Relaxed surfaces of NiNb3F18 (P321)

Miller indices refer to the conventional cell with roughly a = 8.5 Å, c = 4.5 Å. A slab's termination, or an adsorbate's site, needn't be the most stable one. Unless it was free, the lattice is the bulk crystal's, which may come from another functional.

A (10-10) slab (36 F, 6 Nb and 2 Ni atoms, net moment 2 μB), relaxed in r2SCAN+rVV10 with the first 16 atoms held:
44
Lattice="4.5782 0 0 0 8.4562 0 0 0 29.6051" pbc="T T F"
F 1.41 5.514 12.062
F 3.585 6.878 12.647
F 3.792 4.273 12.658
F 3.537 1.539 12.772
Nb 2.57 5.753 13.72
F 1.727 4.181 14.254
F 1.437 7.01 14.384
F 1.479 1.379 14.585
F 3.851 5.607 15.02
F 3.892 2.782 15.221
F 3.602 8.409 15.352
Nb 2.76 1.525 15.885
F 1.792 5.767 16.833
F 1.537 0.045 16.947
F 1.744 2.65 16.958
F 3.919 1.286 17.543
F 1.269 5.57 7.351
F 3.588 6.968 7.92
F 3.366 4.153 8.169
Nb 2.515 5.713 8.694
F 1.588 1.59 9.628
F 1.488 6.877 9.722
F 1.295 4.272 9.761
F 3.678 5.535 10.339
F 3.716 0.146 10.385
F 3.729 2.878 10.524
Nb 2.548 1.312 11.194
Ni 0.26 4.247 11.217
F 1.404 2.847 11.91
F 1.403 0.105 11.967
F 3.926 4.333 17.638
F 3.925 7.075 17.695
Ni 0.491 0.018 18.388
Nb 2.781 5.54 18.411
F 1.6 7.106 19.081
F 1.613 4.374 19.22
F 1.651 1.307 19.267
F 4.035 0.043 19.845
F 3.842 2.649 19.883
F 3.742 5.818 19.977
Nb 2.814 1.485 20.911
F 1.963 8.381 21.436
F 1.741 2.74 21.685
F 4.06 1.342 22.254

A (11-21) slab (72 F, 12 Nb and 4 Ni atoms, net moment 7.5 μB), relaxed in r2SCAN+rVV10 with the first 36 atoms held:
88
Lattice="9.4012 0 0 1.6956 9.4653 0 0 0 27.7678" pbc="T T F"
F 1.675 0.456 11.622
F 9.224 6.465 11.599
F 5.684 3.341 11.654
Ni 7.285 2.577 11.85
F 3.553 4.804 12.029
F 8.863 1.769 12.064
F 6.949 7.987 12.177
Nb 7.552 6.26 12.328
Nb 3.643 2.976 12.37
Nb 1.867 9.194 12.444
F 7.92 4.254 12.543
F 2.331 7.44 12.553
F 4.426 1.34 12.767
F 9.474 9.002 12.881
F 2.048 2.686 13.192
F 5.795 5.755 13.256
F 6.838 2.086 13.651
F 1.196 5.14 13.754
F 4.601 8.315 13.875
F 0.642 0.395 14.083
F 4.486 3.6 14.117
F 8.189 6.423 14.08
F 7.117 9.057 14.729
F 8.968 3.048 14.752
F 3.576 5.933 14.785
Ni 5.178 5.169 14.98
F 6.755 4.361 15.195
F 1.446 7.396 15.16
F 3.146 1.113 15.307
Nb 1.535 5.568 15.501
Nb 5.445 8.852 15.458
Nb 7.465 2.321 15.575
F 7.929 0.567 15.683
F 5.813 6.846 15.673
F 2.318 3.931 15.897
F 5.671 2.128 16.011
F 3.336 6.308 7.052
F 7.046 9.368 7.433
F 8.634 3.012 7.615
F 1.67 4.006 8.102
F 3.09 8.651 8.214
F 7.772 0.506 8.333
F 5.44 7.274 8.264
F 5.761 2.167 8.779
F 8.779 5.521 8.789
Nb 3.827 6.523 8.835
Ni 0.072 0.171 8.867
Nb 9.49 3.864 9.033
Nb 5.751 0.354 9.16
F 0.72 1.804 9.307
F 4.337 4.821 9.257
F 1.984 6.496 9.269
F 8.187 8.19 9.658
F 4.102 0.165 9.902
F 7.919 3.186 10.099
F 4.052 7.471 10.43
F 10.66 8.959 10.506
F 3.283 2.564 10.616
F 0.897 3.991 10.7
F 6.695 5.72 10.752
F 6.624 1.025 10.901
F 9.323 5.243 16.278
F 3.74 8.331 16.453
F 4.669 4.601 16.651
F 7.984 2.861 17.236
F 2.329 6.292 17.179
F 6.134 8.923 17.184
F 9.185 7.663 17.573
F 2.707 1.661 17.829
F 0.538 0.227 18.005
F 6.706 5.333 17.982
Ni 3.101 7.888 18.188
F 4.467 6.595 18.513
F 5.615 2.914 18.689
Nb 5.132 4.681 18.722
F 3.311 4.303 18.829
F 0.573 2.955 19.014
F 7.409 0.055 19.326
Nb 1.568 1.448 19.292
F 1.737 7.537 19.319
F 4.138 8.979 19.289
F 9.135 5.792 19.402
Nb 8.909 7.652 19.444
F 7.081 7.628 19.628
F 2.86 1.957 20.491
F 5.485 5.004 20.483
F 0.499 0.681 20.601
F 9.436 7.711 21.224

A (11-21) slab (72 F, 12 Nb and 4 Ni atoms, net moment 7.5 μB), relaxed in r2SCAN+rVV10 with the first 36 atoms held:
88
Lattice="9.4012 0 0 1.6956 9.4653 0 0 0 27.7678" pbc="T T F"
F 1.675 0.456 11.622
F 9.224 6.465 11.599
F 5.684 3.341 11.654
Ni 7.285 2.577 11.85
F 3.553 4.804 12.029
F 8.863 1.769 12.064
F 6.949 7.987 12.177
Nb 7.552 6.26 12.328
Nb 3.643 2.976 12.37
Nb 1.867 9.194 12.444
F 7.92 4.254 12.543
F 2.331 7.44 12.553
F 4.426 1.34 12.767
F 9.474 9.002 12.881
F 2.048 2.686 13.192
F 5.795 5.755 13.256
F 6.838 2.086 13.651
F 1.196 5.14 13.754
F 4.601 8.315 13.875
F 0.642 0.395 14.083
F 4.486 3.6 14.117
F 8.189 6.423 14.08
F 7.117 9.057 14.729
F 8.968 3.048 14.752
F 3.576 5.933 14.785
Ni 5.178 5.169 14.98
F 6.755 4.361 15.195
F 1.446 7.396 15.16
F 3.146 1.113 15.307
Nb 1.535 5.568 15.501
Nb 5.445 8.852 15.458
Nb 7.465 2.321 15.575
F 7.929 0.567 15.683
F 5.813 6.846 15.673
F 2.318 3.931 15.897
F 5.671 2.128 16.011
F 3.399 6.796 6.655
F 8.23 3.026 7.54
F 6.985 9.251 7.48
F 1.344 4.017 7.728
F 3.517 9.016 8.2
F 7.745 0.363 8.327
F 5.494 7.106 8.329
Nb 3.68 6.886 8.488
F 1.724 7.456 8.504
F 5.737 2.098 8.761
F 8.665 5.462 8.774
Ni 1.796 9.427 8.776
Nb 9.319 3.754 8.862
F 3.512 5.111 8.886
F 0.525 1.769 9.051
Nb 5.792 0.29 9.171
F 8.176 8.117 9.726
F 4.148 0.086 9.945
F 7.836 3.171 10.11
F 3.634 7.468 10.259
F 0.894 3.954 10.442
F 10.659 9.026 10.526
F 3.295 2.558 10.619
F 6.647 5.72 10.785
F 6.617 1.007 10.914
F 9.327 5.246 16.287
F 3.74 8.328 16.457
F 4.669 4.604 16.636
F 7.983 2.864 17.238
F 2.332 6.294 17.183
F 6.135 8.907 17.186
F 9.186 7.664 17.584
F 2.705 1.653 17.83
F 0.532 0.224 18.009
F 6.708 5.336 17.97
Ni 3.098 7.886 18.187
F 4.469 6.591 18.517
F 5.626 2.919 18.684
Nb 5.142 4.686 18.724
F 3.324 4.294 18.81
F 0.574 2.956 19.017
F 7.408 0.048 19.346
Nb 1.564 1.445 19.29
F 1.737 7.53 19.325
F 4.135 8.974 19.289
F 9.135 5.782 19.406
Nb 8.914 7.643 19.453
F 7.086 7.616 19.64
F 2.859 1.955 20.488
F 5.492 5 20.487
F 0.501 0.678 20.604
F 9.442 7.695 21.235

A (0001) slab (54 F, 9 Nb and 3 Ni atoms, net moment 6.9 μB), relaxed in r2SCAN+rVV10 with the first 43 atoms held:
66
Lattice="8.3495 0 0 4.0674 7.2918 0 0 0 30.9302" pbc="T T F"
F 8.421 1.635 11.996
F 7.125 4.043 11.998
F 9.994 4.27 12
F 8.389 6.603 11.965
F 11.356 6.616 11.976
F 5.629 6.718 12.019
F 5.813 1.629 12.235
F 4.341 4.379 12.182
F 2.785 1.69 12.26
Nb 3.147 0.079 13.12
Nb 7.078 2.638 13.177
Nb 2.877 4.824 13.235
F 8.574 3.25 14.12
F 9.996 5.924 14.095
F 6.89 5.876 14.173
F 4.219 5.89 14.336
F 1.519 0.84 14.379
F 4.231 0.886 14.355
F 7.298 0.976 14.359
F 5.827 3.281 14.356
F 2.975 3.424 14.389
Ni 0.284 0.145 15.465
F 8.526 6.684 16.541
F 8.559 1.716 16.572
F 7.262 4.124 16.574
F 10.131 4.351 16.575
F 11.493 6.697 16.551
F 5.767 6.799 16.595
F 5.951 1.71 16.81
F 2.923 1.77 16.835
F 4.478 4.46 16.758
Nb 3.284 0.16 17.695
Nb 7.215 2.718 17.753
Nb 3.014 4.905 17.81
F 8.712 3.331 18.695
F 7.027 5.957 18.748
F 10.133 6.005 18.671
F 4.368 0.966 18.93
F 7.436 1.056 18.934
F 5.964 3.362 18.932
F 4.357 5.971 18.911
F 1.656 0.92 18.954
F 3.113 3.505 18.965
F 8.477 1.721 7.164
F 11.315 6.487 7.152
F 5.755 6.7 7.239
Nb 0.202 0.118 8.056
F 7.269 0.751 9.437
F 1.356 0.903 9.508
F 4.356 6.008 9.493
Ni 0.183 0.122 10.916
Ni 0.379 0.273 20.14
F 0.984 1.759 21.194
F 7.396 3.324 21.197
F 10.999 5.065 21.206
F 4.676 3.481 21.265
F 4.953 6.284 21.336
F 7.259 0.598 21.368
Nb 3.931 4.66 22.528
Nb 7.86 2.198 22.601
F 5.605 4.785 23.341
F 6.243 1.907 23.403
F 0.612 1.045 23.548
F 3.104 3.338 23.487
F 8.506 3.631 23.547
F 11.592 6.07 23.547

A (21-31) slab (90 F, 15 Nb and 5 Ni atoms, net moment 8.6 μB), relaxed in r2SCAN+rVV10 with the first 53 atoms held:
110
Lattice="9.616 0 0 0.522 12.1941 0 0 0 29.4274" pbc="T T F"
F 2.173 11.084 11.942
F 1.076 8.512 12.027
Ni 6.523 9.758 11.956
F 7.45 4.283 12.141
F 4.279 0.309 12.176
Nb 0.579 10.255 12.319
F 2.681 4.085 12.535
F 6.006 8.175 12.599
F 8.286 9.618 12.711
F 5.104 5.732 12.79
F 9.388 12.079 12.795
F 1.56 1.615 12.976
Nb 4.123 7.249 13.238
F 3.617 9.036 13.215
F 6.514 0.984 13.393
F 9.714 4.79 13.461
F 2.478 6.537 13.539
F 5.961 10.563 13.606
F 8.651 2.418 13.704
Nb 7.931 4.482 13.896
F 0.852 10.126 14.166
Ni 8.18 0.815 14.332
F 3.83 2.14 14.318
F 7.365 6.16 14.301
F 3.255 11.762 14.403
F 9.63 7.533 14.517
F 6.458 3.56 14.551
Nb 2.237 1.311 14.694
F 4.861 7.336 14.91
F 8.186 11.425 14.974
F 0.327 0.674 15.086
F 1.43 3.135 15.17
F 7.283 8.983 15.165
F 3.74 4.866 15.352
F 5.275 0.092 15.59
Nb 6.302 10.5 15.613
F 8.694 4.234 15.769
F 2.278 8.041 15.837
F 4.658 9.787 15.915
F 7.618 1.619 15.982
F 1.214 5.669 16.079
Nb 0.495 7.732 16.272
F 2.51 1.183 16.542
Ni 0.744 4.065 16.707
F 6.01 5.39 16.694
F 9.545 9.411 16.677
F 4.913 2.819 16.779
F 8.638 6.81 16.927
F 2.193 10.784 16.893
Nb 4.417 4.561 17.07
F 7.041 10.586 17.286
F 0.227 2.482 17.35
F 2.507 3.925 17.462
F 3.387 9.933 7.364
F 7.273 7.394 8.232
F 5.807 10.18 8.526
F 4.517 7.909 8.782
F 1.635 3.934 9
Nb 4.044 10.037 9.073
F 8.67 5.39 9.383
F 9.751 7.961 9.357
F 3.59 11.772 9.373
F 5.316 1.048 9.753
Ni 4.548 6.406 9.816
Nb 8.206 7.113 9.819
F 2.574 9.216 9.852
F 3.863 4.783 9.993
F 6.291 6.235 10.277
F 7.245 8.791 10.41
F 2.946 2.356 10.574
F 9.508 10.549 10.607
Nb 1.865 3.855 10.857
F 1.549 5.716 10.851
F 4.888 9.858 10.93
F 7.536 1.482 11.084
F 0.211 3.178 11.219
F 3.803 7.325 11.237
F 6.982 11.343 11.305
Nb 5.756 1.228 11.527
F 8.414 6.849 11.646
F 5.255 2.949 11.838
F 8.921 0.042 17.524
F 3.604 6.404 17.46
F 5.881 8.078 17.78
Nb 7.966 1.56 17.996
F 7.451 3.345 17.963
F 1.296 7.46 18.096
F 4.413 11.419 18.112
F 9.795 4.868 18.315
F 6.336 0.851 18.367
F 3.274 9.04 18.471
Nb 2.642 11.156 18.685
F 4.548 4.505 18.921
F 1.578 0.685 19.004
Ni 3.073 7.337 18.978
F 8.278 8.722 19.067
F 6.899 6.164 19.217
F 1.08 10.241 19.187
Nb 6.654 8.001 19.515
F 8.64 1.59 19.696
F 2.242 5.977 19.925
F 5.77 9.598 19.907
F 1.544 3.465 20.01
F 4.592 7.259 19.956
F 9.442 6.662 20.246
Nb 0.466 4.924 20.383
F 3.279 10.8 20.402
F 8.475 4.096 20.627
F 6.866 7.689 21.339
F 0.939 5.031 22.145

A (10-10) slab (54 F, 9 Nb and 3 Ni atoms, net moment 3 μB), relaxed in r2SCAN+rVV10 with the first 28 atoms held:
66
Lattice="4.5782 0 0 0 8.4562 0 0 0 36.8006" pbc="T T F"
F 1.727 4.181 14.254
F 1.437 7.01 14.384
F 1.479 1.379 14.585
F 3.851 5.607 15.02
F 3.892 2.782 15.221
F 3.602 8.409 15.352
Nb 2.76 1.525 15.885
F 1.792 5.767 16.833
F 1.537 0.045 16.947
F 1.744 2.65 16.958
F 3.919 1.286 17.543
F 3.942 4.35 17.607
F 3.948 7.083 17.708
Ni 0.501 0.019 18.4
Nb 2.79 5.538 18.4
F 1.632 7.083 19.092
F 1.638 4.35 19.193
F 1.661 1.286 19.258
F 3.836 2.65 19.843
F 4.042 0.045 19.854
F 3.788 5.767 19.967
Nb 2.82 1.525 20.915
F 1.978 8.409 21.449
F 1.688 2.782 21.58
F 1.729 5.607 21.781
F 4.101 1.379 22.215
F 4.142 7.01 22.417
F 3.853 4.181 22.547
F 1.241 5.563 7.364
F 3.566 6.977 7.896
F 3.35 4.158 8.164
Nb 2.506 5.722 8.689
F 1.646 1.615 9.618
F 1.478 6.893 9.711
F 1.295 4.28 9.772
F 3.659 5.553 10.327
F 3.752 0.174 10.381
F 3.767 2.912 10.535
Nb 2.566 1.315 11.202
Ni 0.261 4.254 11.232
F 1.441 2.832 11.921
F 1.431 0.092 11.96
F 1.38 5.51 12.052
F 3.566 6.88 12.637
F 3.785 4.289 12.68
F 3.593 1.533 12.757
Nb 2.573 5.75 13.723
Nb 3.007 5.75 23.078
F 1.986 1.533 24.043
F 1.795 4.289 24.12
F 2.014 6.88 24.163
F 4.2 5.51 24.748
F 4.148 0.092 24.841
F 4.139 2.832 24.88
Nb 3.014 1.315 25.599
Ni 0.74 4.254 25.569
F 1.813 2.912 26.266
F 1.828 0.174 26.419
F 1.92 5.553 26.474
F 4.285 4.28 27.028
F 4.102 6.893 27.089
F 3.934 1.615 27.182
Nb 3.073 5.722 28.112
F 2.229 4.158 28.636
F 2.014 6.977 28.904
F 4.338 5.563 29.437
